Relaxed crystal structures

BaGe4O9 (P-6c2), relaxed in r2SCAN:
{"group": "P-6c2", "cell": {"a": 6.783, "c": 9.962}, "sites": [["Ba", "2e", "2/3", "1/3", 0], ["Ge", "2c", "1/3", "2/3", 0], ["Ge", "6k", 0.0919, 0.3057, 0.25], ["O", "6k", 0.279, 0.1973, 0.25], ["O", "12l", 0.0936, 0.4458, 0.1045]]}

RaGe4O9 (P-6c2), relaxed in r2SCAN:
{"group": "P-6c2", "cell": {"a": 6.85, "c": 9.941}, "sites": [["Ra", "2e", "2/3", "1/3", 0], ["Ge", "2c", "1/3", "2/3", 0], ["Ge", "6k", 0.0947, 0.3049, 0.25], ["O", "6k", 0.2766, 0.1931, 0.25], ["O", "12l", 0.098, 0.446, 0.105]]}

RaGe4O9 (Pna21), relaxed in r2SCAN:
{"group": "Pna2_1", "cell": {"a": 9.837, "b": 6.88, "c": 11.721}, "sites": [["Ra", "4a", 0.0276, 0.2437, 0], ["Ge", "4a", 0.0001, 0.256, 0.3339], ["Ge", "4a", 0.2357, 0.5065, 0.7203], ["Ge", "4a", 0.2402, 0.1971, 0.5155], ["Ge", "4a", 0.2438, 0.5455, 0.2717], ["O", "4a", 0.0781, 0.1433, 0.4656], ["O", "4a", 0.0812, 0.6258, 0.7044], ["O", "4a", 0.0983, 0.9753, 0.8228], ["O", "4a", 0.1068, 0.4819, 0.3573], ["O", "4a", 0.1323, 0.1709, 0.2312], ["O", "4a", 0.1387, 0.6213, 0.9175], ["O", "4a", 0.2321, 0.5168, 0.1228], ["O", "4a", 0.2341, 0.9279, 0.0755], ["O", "4a", 0.2475, 0.2988, 0.8074]]}

BaGe4O9 (C2), no spin, relaxed in r2SCAN:
{"group": "C2", "cell": {"a": 7.402, "b": 11.758, "c": 4.599, "beta": 114.15}, "sites": [["Ba", "2a", 0, 0, 0], ["Ge", "2a", 0, 0.6767, 0], ["Ge", "2b", 0, 0.492, 0.5], ["Ge", "4c", 0.2215, 0.2742, 0.3219], ["O", "2a", 0, 0.232, 0], ["O", "4c", 0.1037, 0.7967, 0.8365], ["O", "4c", 0.1254, 0.5645, 0.8549], ["O", "4c", 0.1922, 0.4082, 0.474], ["O", "4c", 0.2318, 0.6696, 0.3892]]}

BaGe4O9 (C2), relaxed in r2SCAN:
{"group": "C2", "cell": {"a": 7.402, "b": 11.758, "c": 4.599, "beta": 114.15}, "sites": [["Ba", "2a", 0, 0, 0], ["Ge", "2a", 0, 0.6767, 0], ["Ge", "2b", 0, 0.492, 0.5], ["Ge", "4c", 0.2215, 0.2742, 0.3219], ["O", "2a", 0, 0.232, 0], ["O", "4c", 0.1037, 0.7967, 0.8365], ["O", "4c", 0.1254, 0.5645, 0.8549], ["O", "4c", 0.1922, 0.4082, 0.474], ["O", "4c", 0.2318, 0.6696, 0.3892]]}

BaGe4O9 (Pnc2), relaxed in r2SCAN:
{"group": "Pnc2", "cell": {"a": 4.774, "b": 6.886, "c": 11.525}, "sites": [["Ba", "2a", 0, 0, 0.332], ["Ge", "2a", 0, 0, -0.0085], ["Ge", "2b", 0.5, 0, 0.8153], ["Ge", "4c", 0.5195, 0.2323, 0.586], ["O", "2b", 0.5, 0, 0.5193], ["O", "4c", 0.7704, 0.8701, 0.8812], ["O", "4c", 0.6562, 0.1847, 0.7261], ["O", "4c", 0.7737, 0.2923, 0.4838], ["O", "4c", 0.2296, 0.3821, 0.6129]]}

BaGe4O9 (Pca21), relaxed in r2SCAN:
{"group": "Pca2_1", "cell": {"a": 13.406, "b": 4.762, "c": 11.735}, "sites": [["Ba", "4a", 0.8756, 0.0306, 0.333], ["Ge", "4a", 0.8714, 0.0716, 0.0039], ["Ge", "4a", 0.7656, 0.5556, 0.5916], ["Ge", "4a", 0.8759, 0.5752, 0.8247], ["Ge", "4a", 0.9941, 0.4327, 0.5962], ["O", "4a", 0.9853, 0.5021, 0.7447], ["O", "4a", 0.787, 0.713, 0.7271], ["O", "4a", 0.8707, 0.3487, 0.551], ["O", "4a", 0.7443, 0.8275, 0.4943], ["O", "4a", 0.6763, 0.2993, 0.6216], ["O", "4a", 0.9342, 0.8475, 0.8977], ["O", "4a", 0.8112, 0.2977, 0.8893], ["O", "4a", 0.0756, 0.1527, 0.6185], ["O", "4a", 0.0135, 0.7032, 0.4984]]}
